Relaxed surfaces of TiGeAl2 (Pmma)

Miller indices refer to the conventional cell with roughly a = 3.8 Å, b = 3.8 Å, c = 8.9 Å. A slab's termination, or an adsorbate's site, needn't be the most stable one. Unless it was free, the lattice is the bulk crystal's, which may come from another functional.

A (112) slab (20 Al, 10 Ge and 10 Ti atoms), relaxed in r2SCAN:
40
Lattice="5.3539 0 0 0.0016 10.3715 0 0 0 24.0523" pbc="T T F"
Al 2.008 3.085 7.23
Al 0.714 0.534 7.281
Al 4.702 3.097 7.267
Ge 2.122 8.115 7.307
Al 3.429 0.576 7.387
Ge 0.713 5.758 7.375
Ti 3.36 5.574 7.64
Ti 4.801 8.309 7.684
Al 2.046 1.613 9.613
Al 3.327 9.461 9.644
Al 4.701 1.679 9.66
Ti 0.695 4.107 9.676
Ge 4.73 6.67 9.721
Ge 3.372 4.272 9.827
Ti 2.01 6.966 9.845
Al 0.661 9.559 9.768
Ti 3.346 2.699 11.916
Al 4.675 0.184 11.982
Al 1.995 0.276 11.987
Ge 2.005 5.331 11.972
Ge 0.668 2.976 12.081
Ti 4.681 5.608 12.137
Al 0.678 8.031 12.065
Al 3.352 8.123 12.07
Ti 0.663 1.34 14.208
Ge 4.654 4.034 14.225
Ge 3.297 1.636 14.332
Al 2.013 9.119 14.285
Ti 1.978 4.2 14.376
Al 3.326 6.628 14.392
Al 0.627 6.693 14.439
Al 4.702 9.217 14.408
Ti 4.667 2.733 16.412
Ti 3.227 10.369 16.369
Ge 0.551 0.192 16.746
Ge 1.96 2.548 16.677
Al 4.598 7.73 16.665
Al 0.665 5.222 16.822
Al 3.324 5.209 16.785
Al 1.959 7.772 16.771

A (001) slab (8 Al, 4 Ge and 4 Ti atoms), relaxed in r2SCAN:
16
Lattice="3.7852 0 0 0 3.7863 0 0 0 30.508" pbc="T T F"
Ge 1.893 2.84 7.458
Ti 0 0.947 7.717
Al 0 2.84 9.693
Al 1.893 0.947 9.792
Al 1.893 2.84 11.835
Al 0 0.947 11.948
Ti 0 2.84 13.969
Ge 1.893 0.947 14.263
Ge 1.893 2.84 16.245
Ti 0 0.947 16.539
Al 0 2.84 18.56
Al 1.893 0.947 18.673
Al 1.893 2.84 20.716
Al 0 0.947 20.815
Ti 0 2.84 22.791
Ge 1.893 0.947 23.05

A (111) slab (20 Al, 10 Ge and 10 Ti atoms), relaxed in r2SCAN:
40
Lattice="5.3539 0 0 -2.6761 9.2774 0 0 0 26.8826" pbc="T T F"
Al 3.577 2.344 7.249
Al 0.877 2.618 7.302
Ge 2.175 9.177 7.91
Ti 2.146 0.128 8.275
Ge 0.796 6.967 8.535
Ti -1.905 6.874 8.841
Al 2.042 4.502 8.935
Al -0.616 4.275 9.024
Al 0.626 1.792 9.825
Al 3.33 1.942 9.914
Ge -0.635 8.446 10.657
Ti 2.002 8.728 10.671
Ti 0.666 5.92 11.153
Ge 3.356 6.184 11.285
Al 2.02 3.511 11.68
Al -0.648 3.578 11.734
Al 3.365 1.074 12.527
Al 0.681 1.177 12.505
Ge 2.011 7.69 13.125
Ti -0.666 8.051 13.232
Ti 3.338 5.097 13.65
Ge 0.662 5.458 13.757
Al -0.686 2.694 14.378
Al 1.984 2.797 14.356
Al 0.643 0.292 15.148
Al 3.329 0.36 15.203
Ge -0.683 6.964 15.598
Ti 2.007 7.228 15.73
Ti 0.671 4.42 16.211
Ge 3.308 4.702 16.226
Al 2.019 1.929 16.969
Al 4.723 2.078 17.058
Al 0.631 8.646 17.947
Al -2.065 8.873 17.858
Ti -0.776 6.274 18.042
Ge 1.877 6.181 18.348
Ti 3.203 3.743 18.608
Ge 0.497 3.971 18.972
Al 4.472 1.252 19.581
Al 1.772 1.527 19.634

A (114) slab (28 Al, 14 Ge and 14 Ti atoms), relaxed in r2SCAN:
56
Lattice="5.3539 0 0 0.0032 13.9126 0 0 0 26.0802" pbc="T T F"
Al 0.674 10.559 7.479
Al 3.353 10.813 7.461
Ge 0.619 3.64 7.677
Ti 3.264 3.445 7.862
Ge 2.003 5.84 8.193
Al 1.999 13.013 8.177
Al 4.7 13.002 8.217
Ti 4.666 5.884 8.635
Al 0.739 8.267 8.848
Al 3.446 8.492 9.136
Ti 0.662 1.324 9.198
Ge 3.344 1.265 9.151
Al 2.016 10.828 9.959
Al 4.734 10.828 9.966
Ge 4.682 3.71 10.112
Ti 1.99 3.937 10.264
Ti 3.37 13.129 10.819
Al 3.283 6.338 10.889
Al 0.618 6.356 10.96
Ge 0.677 13.264 10.975
Al 1.987 8.686 11.582
Ge 2.016 1.613 11.662
Al 4.666 8.751 11.682
Ti 4.676 1.829 11.933
Ti 0.71 11.041 12.445
Al 0.669 4.18 12.665
Al 3.339 4.25 12.709
Ge 3.37 11.241 12.692
Al 4.689 6.583 13.371
Al 2.006 6.653 13.415
Ge 4.662 13.505 13.388
Ti 1.968 13.705 13.636
Ti 3.352 9.005 14.147
Al 3.363 2.083 14.398
Ge 0.659 9.22 14.418
Al 0.687 2.147 14.498
Al 2.057 4.477 15.12
Ge 2.001 11.482 15.106
Al 4.746 4.496 15.191
Ti 4.662 11.618 15.261
Ti 0.684 6.896 15.816
Ge 3.346 7.124 15.968
Al 0.658 0.005 16.121
Al 3.294 0.005 16.114
Al 4.583 2.342 16.944
Ti 2.013 9.509 16.882
Ge 4.684 9.569 16.929
Al 1.936 2.567 17.232
Ti 3.362 4.95 17.445
Ge 0.672 4.994 17.888
Al 0.679 11.734 17.903
Al 3.331 11.745 17.863
Ti 4.765 7.389 18.218
Ge 2.056 7.193 18.403
Al 4.675 0.02 18.619
Al 2 0.274 18.602

A (113) slab (24 Al, 12 Ge and 12 Ti atoms), relaxed in r2SCAN:
48
Lattice="5.3539 0 0 -2.6745 11.9749 0 0 0 26.2452" pbc="T T F"
Al 1.942 2.236 7.286
Al 4.677 2.243 7.287
Ge 0.675 4.596 7.894
Ti 3.335 4.492 8.159
Ge 2.153 6.981 8.291
Ti -0.53 7.007 8.715
Al 0.791 9.481 8.756
Al -1.86 9.675 8.847
Al 4.705 0.074 9.1
Al 2.057 0.137 9.179
Ti 0.658 2.513 9.883
Ge 3.335 2.674 9.985
Ge -0.624 5.032 10.411
Ti 2.007 5.307 10.546
Al 3.322 7.792 10.833
Al 0.655 7.843 10.988
Al 2.04 10.246 11.248
Al -0.654 10.314 11.316
Ti 3.39 0.696 11.731
Ge 0.704 0.891 11.947
Ge 2.013 3.245 12.317
Ti -0.67 3.481 12.542
Al 0.678 5.886 12.924
Al 3.355 5.986 12.93
Al -0.68 8.396 13.315
Al 1.997 8.496 13.321
Ti -2.01 10.9 13.704
Ge 0.662 11.137 13.929
Ge 4.645 1.516 14.298
Ti 1.959 1.711 14.514
Al 3.328 4.067 14.929
Al 0.634 4.135 14.997
Al 2.02 6.539 15.257
Al -0.648 6.59 15.412
Ti 0.668 9.074 15.699
Ge -2.056 9.35 15.835
Ge -0.66 11.708 16.26
Ti 2.017 11.869 16.363
Al 0.644 2.333 17.145
Al 3.292 2.269 17.067
Al -0.819 4.707 17.398
Al 1.884 4.9 17.49
Ti 3.204 7.375 17.53
Ge 0.522 7.401 17.954
Ti -0.66 9.89 18.086
Ge 2 9.785 18.351
Al 0.672 0.164 18.958
Al 3.407 0.17 18.959

A (101) slab (12 Al, 6 Ge and 6 Ti atoms), relaxed in r2SCAN:
24
Lattice="3.7852 0 0 0 9.6561 0 0 0 24.2894" pbc="T T F"
Al 0 2.129 7.21
Ge 1.893 7.182 7.624
Al 1.893 4.036 7.902
Ti 0 8.912 8.377
Al 1.893 1.316 8.981
Ti 0 5.948 9.14
Al 0 3.277 9.798
Ge 1.893 7.954 10.025
Al 0 0.505 10.817
Ge 1.893 5.395 10.889
Al 1.893 2.393 11.577
Ti 0 7.572 11.869
Ti 0 4.317 12.42
Al 1.893 9.496 12.712
Ge 1.893 6.494 13.401
Al 0 1.728 13.473
Ge 1.893 3.935 14.265
Al 0 8.612 14.491
Ti 0 5.941 15.149
Al 1.893 0.917 15.308
Ti 0 2.977 15.912
Al 1.893 7.853 16.388
Ge 1.893 4.707 16.665
Al 0 0.104 17.08

A (114) slab (28 Al, 14 Ge and 14 Ti atoms), relaxed in r2SCAN:
56
Lattice="5.3539 0 0 0.0032 13.9126 0 0 0 27.6648" pbc="T T F"
Al 4.64 1.322 7.413
Al 1.904 1.365 7.383
Ge 0.66 3.613 8.316
Ti 3.323 3.452 8.569
Ge 2.137 5.9 9.027
Al 4.688 13.018 9.102
Al 2.014 13.083 9.094
Ti 4.804 5.87 9.452
Al 0.778 8.292 9.823
Al 3.483 8.454 9.935
Ti 0.632 1.386 10.055
Ge 3.318 1.4 10.142
Al 2.033 10.746 10.543
Al 4.739 10.776 10.628
Ge 4.705 3.719 10.893
Ti 1.991 3.928 11.03
Ti 3.352 13.072 11.594
Al 3.313 6.338 11.661
Al 0.647 6.368 11.81
Ge 0.671 13.303 11.811
Al 2.037 8.696 12.405
Ge 2.007 1.65 12.545
Al 4.69 8.747 12.485
Ti 4.678 1.825 12.743
Ti 0.722 11.033 13.167
Al 0.68 4.166 13.465
Al 3.353 4.256 13.476
Ge 3.389 11.219 13.461
Al 4.675 6.578 14.189
Al 1.995 6.668 14.2
Ge 4.643 13.527 14.204
Ti 1.955 13.713 14.498
Ti 3.35 9.009 14.921
Ge 0.667 9.183 15.12
Al 3.339 2.087 15.18
Al 0.638 2.138 15.26
Al 2.027 4.466 15.855
Ge 2.007 11.443 15.854
Al 4.716 4.496 16.004
Ti 4.68 11.674 16.071
Ti 0.684 6.905 16.635
Ge 3.323 7.115 16.771
Al 3.289 0.057 17.037
Al 0.641 0.088 17.122
Ge 4.711 9.433 17.523
Ti 2.042 9.448 17.61
Al 4.545 2.38 17.73
Al 1.897 2.542 17.842
Ti 3.225 4.964 18.213
Ge 0.537 4.933 18.638
Al 0.664 11.663 18.571
Al 3.344 11.728 18.563
Ti 4.705 7.381 19.095
Ge 2.015 7.221 19.349
Al 0.771 9.469 20.282
Al 3.388 9.512 20.251

A (115) slab (28 Al, 14 Ge and 14 Ti atoms), relaxed in r2SCAN:
56
Lattice="5.3539 0 0 -2.6729 16.0641 0 0 0 24.9847" pbc="T T F"
Ge 0.577 2.868 7.722
Al -0.718 14.44 7.778
Al 1.932 14.386 7.795
Ti 3.222 2.629 7.888
Al 0.665 9.795 8.217
Al 3.335 9.837 8.246
Ge 1.974 4.979 8.464
Ti -0.705 4.978 8.93
Ge 3.268 0.354 9.006
Ti 0.583 0.471 9.058
Al 2.002 12.041 9.192
Al -0.685 12.052 9.171
Al 0.726 7.338 9.33
Al 3.429 7.461 9.674
Ge 4.624 2.701 10.19
Ti 1.942 2.834 10.324
Ti 0.651 14.161 10.418
Ge -2.045 14.335 10.559
Al -0.635 9.72 10.745
Al 2.016 9.708 10.713
Al 3.28 5.133 11.23
Al 0.624 5.171 11.273
Ge 1.946 0.426 11.542
Ti 4.599 0.625 11.779
Ti -1.982 11.948 11.753
Ge 0.691 12.042 11.984
Al 2.019 7.414 12.093
Al -0.645 7.451 12.184
Al 0.644 2.824 12.801
Al 3.334 2.861 12.892
Ge 1.988 14.297 13
Ti 0.754 9.65 13.206
Ti -0.692 14.391 13.231
Ge 3.407 9.849 13.443
Al -0.625 5.104 13.712
Al 2.072 5.142 13.755
Al 0.634 0.555 14.24
Al 3.336 0.566 14.272
Ge -0.629 12.004 14.426
Ti 2.029 12.178 14.567
Ti 3.411 7.44 14.66
Ge 0.728 7.574 14.795
Al 1.923 2.813 15.311
Al 4.626 2.937 15.655
Al -1.99 14.287 15.814
Al 0.677 14.298 15.793
Ti -0.585 9.804 15.926
Ge 2.084 9.92 15.978
Ti 0.704 5.297 16.055
Ge 3.378 5.296 16.52
Al 2.017 0.438 16.739
Al 4.687 0.479 16.768
Ti 2.131 7.646 17.097
Al -1.957 11.899 17.207
Al 0.747 11.953 17.19
Ge -0.579 7.407 17.263

A (302) slab (36 Al, 18 Ge and 18 Ti atoms), relaxed in r2SCAN:
72
Lattice="3.7852 0 0 0 27.7036 0 0 0 26.7685" pbc="T T F"
Ge 1.893 7.443 7.677
Al 0 2.591 7.85
Ti 0 9.218 8.222
Al 1.893 4.546 8.336
Al 1.893 11.533 8.341
Ge 1.893 25.853 8.752
Al 0 13.517 8.884
Al 0 20.817 8.862
Ti 0 6.516 9.347
Al 1.893 22.776 9.347
Ti 0 27.649 9.325
Al 1.893 2.02 9.723
Ge 1.893 16.253 9.747
Ge 1.893 8.629 9.941
Al 0 4.003 10.324
Al 0 10.957 10.322
Ti 0 18.081 10.342
Ti 0 24.79 10.388
Al 1.893 13.01 10.724
Al 1.893 20.194 10.715
Ge 1.893 26.869 11.065
Ge 1.893 6.221 11.155
Ti 0 15.078 11.336
Al 0 22.219 11.324
Al 0 1.417 11.642
Ti 0 8.465 11.786
Ge 1.893 17.286 12.054
Al 1.893 3.378 12.203
Al 1.893 10.554 12.234
Ge 1.893 24.429 12.186
Al 0 19.58 12.62
Al 0 12.594 12.653
Ti 0 5.39 12.832
Ti 0 26.679 12.94
Al 1.893 21.549 13.183
Ge 1.893 14.913 13.257
Ge 1.893 7.616 13.512
Al 1.893 0.979 13.585
Ti 0 23.553 13.829
Ti 0 17.138 13.936
Al 0 2.949 14.149
Al 0 9.935 14.116
Al 1.893 11.974 14.534
Al 1.893 19.151 14.565
Ge 1.893 25.803 14.583
Ge 1.893 5.243 14.714
Ti 0 14.064 14.982
Al 0 21.111 15.126
Al 0 0.309 15.444
Ti 0 7.451 15.432
Ge 1.893 16.308 15.613
Ge 1.893 23.364 15.703
Al 1.893 9.518 16.045
Al 1.893 2.335 16.053
Ti 0 4.448 16.426
Al 0 11.571 16.447
Al 0 18.526 16.444
Ti 0 25.442 16.38
Ge 1.893 13.899 16.827
Ge 1.893 6.276 17.021
Al 1.893 20.509 17.045
Ti 0 16.013 17.422
Ti 0 22.583 17.444
Al 1.893 27.456 17.422
Al 0 1.712 17.906
Al 0 9.011 17.885
Ge 1.893 24.379 18.016
Al 1.893 10.996 18.427
Al 1.893 17.982 18.432
Ti 0 13.311 18.547
Al 0 19.938 18.919
Ge 1.893 15.086 19.091

A (115) slab (28 Al, 14 Ge and 14 Ti atoms), relaxed in r2SCAN:
56
Lattice="5.3539 0 0 -2.6729 16.0641 0 0 0 24.7147" pbc="T T F"
Al 0.637 0.4 7.4
Al 3.311 0.61 7.43
Ge -0.628 11.842 7.772
Ti 2.042 11.739 8.122
Ge 0.564 7.275 8.233
Al 1.956 2.732 8.347
Al 4.655 2.716 8.379
Ti 3.257 7.061 8.434
Al -1.954 14.093 8.582
Al 0.747 14.178 8.84
Ge 1.987 9.324 9.031
Ti -0.72 9.565 9.371
Ge 3.298 4.782 9.524
Ti 0.619 4.852 9.568
Al 1.989 0.352 9.89
Al 4.703 0.393 9.933
Al 0.644 11.829 10.345
Al 3.343 11.905 10.45
Ge -0.723 7.155 10.701
Ti 1.943 7.27 10.871
Ti 3.355 2.589 10.992
Ge 0.661 2.676 11.116
Al -0.617 14.129 11.3
Al 2.058 14.187 11.36
Al 3.263 9.536 11.814
Al 0.599 9.564 11.846
Ge 1.962 4.881 12.064
Ti -0.744 5.036 12.316
Ti 0.742 0.326 12.399
Ge 3.391 0.482 12.651
Al -0.584 11.891 12.9
Al 2.08 11.863 12.869
Al 0.621 7.24 13.355
Al 3.296 7.298 13.414
Ge 4.691 2.686 13.599
Ti 1.998 2.773 13.723
Ti 0.736 14.157 13.844
Ge -1.951 14.272 14.013
Al -0.663 9.522 14.265
Al 2.035 9.598 14.37
Al 0.65 4.97 14.782
Al 3.363 5.01 14.825
Ti 4.734 0.511 15.147
Ge 2.054 0.581 15.191
Ti -1.954 11.862 15.343
Ge 0.693 12.103 15.683
Al 1.932 7.249 15.875
Al -0.72 7.334 16.132
Al 0.697 2.647 16.335
Ti -0.578 14.366 16.281
Al 3.396 2.631 16.368
Ge 2.115 14.152 16.481
Ti 0.637 9.688 16.593
Ge 3.307 9.585 16.943
Al 2.041 4.753 17.285
Al -0.639 4.963 17.315

A (100) slab (12 Al, 6 Ge and 6 Ti atoms), relaxed in r2SCAN:
24
Lattice="3.7852 0 0 0 8.8828 0 0 0 24.1658" pbc="T T F"
Al 1.893 5.399 7.124
Al 0 3.355 7.164
Ge 1.893 0.652 7.407
Ti 0 7.649 7.544
Al 1.893 3.406 9.089
Ti 0 1.297 9.232
Al 0 5.485 9.184
Ge 1.893 7.862 9.345
Ge 1.893 0.975 11.118
Al 0 3.35 11.067
Al 1.893 5.418 11.133
Ti 0 7.545 11.183
Ti 0 1.338 12.983
Al 1.893 3.464 13.033
Ge 1.893 7.908 13.048
Al 0 5.533 13.098
Ge 1.893 1.021 14.82
Ti 0 7.586 14.934
Al 0 3.397 14.982
Al 1.893 5.477 15.076
Ti 0 1.234 16.622
Ge 1.893 8.231 16.758
Al 1.893 3.483 17.042
Al 0 5.528 17.002

A (214) slab (32 Al, 16 Ge and 16 Ti atoms), relaxed in r2SCAN:
64
Lattice="8.4645 0 0 3.3874 11.1703 0 0 0 25.5868" pbc="T T F"
Al 3.082 8.334 7.619
Ge 2.274 5.734 7.713
Al 2.99 0.73 7.979
Al 5.585 9.219 7.982
Ti 3.782 3.664 8.338
Ti 4.843 6.486 8.376
Ge 6.36 4.237 8.617
Al 5.456 1.302 8.702
Ge 7.308 7.022 8.714
Al 8.055 9.716 8.651
Al 10.572 10.351 9.182
Al 7.99 1.951 9.282
Ti 8.896 4.696 9.547
Ti 9.756 7.668 9.483
Al 4.605 10.872 9.874
Al 2.047 2.361 10.003
Ge 2.989 5.356 10.15
Ge 3.842 7.964 10.274
Al 3.779 0.185 10.678
Al 4.672 2.95 10.737
Ti 6.334 8.706 10.761
Ti 5.555 5.658 10.938
Al 6.322 0.771 11.33
Ge 8.064 6.453 11.377
Al 7.208 3.42 11.493
Ge 8.857 9.035 11.526
Al 0.398 1.224 12.033
Ti 11.391 9.775 11.954
Al 1.271 4.021 12.123
Ti 2.171 6.658 12.287
Al 2.933 1.848 12.68
Ge 4.72 7.401 12.793
Ge 5.444 10.052 12.794
Al 3.844 4.434 12.907
Ti 7.993 10.795 13.3
Al 5.506 2.262 13.464
Al 6.379 5.059 13.554
Ti 7.237 7.678 13.633
Al 8.033 2.862 14.093
Ge 9.772 8.417 14.061
Ge 10.565 11 14.21
Al 8.919 5.512 14.257
Ti 1.222 0.624 14.649
Al 2.105 3.332 14.85
Ti 3.83 8.747 14.826
Al 2.998 6.098 14.909
Ge 6.322 9.489 15.313
Ge 3.787 0.926 15.437
Al 4.729 3.922 15.584
Al 5.559 6.581 15.713
Ti 6.345 1.587 16.039
Ti 8.873 9.785 16.104
Al 7.251 4.331 16.305
Al 8.056 7.101 16.404
Al 9.785 4.98 16.884
Al 10.573 7.736 16.936
Ge 11.321 10.43 16.873
Ge 8.881 2.046 16.97
Ti 2.995 2.618 17.248
Ti 5.322 10.966 17.211
Al 3.787 5.552 17.608
Al 4.579 8.233 17.605
Ge 4.503 0.548 17.874
Al 7.083 9.118 17.968
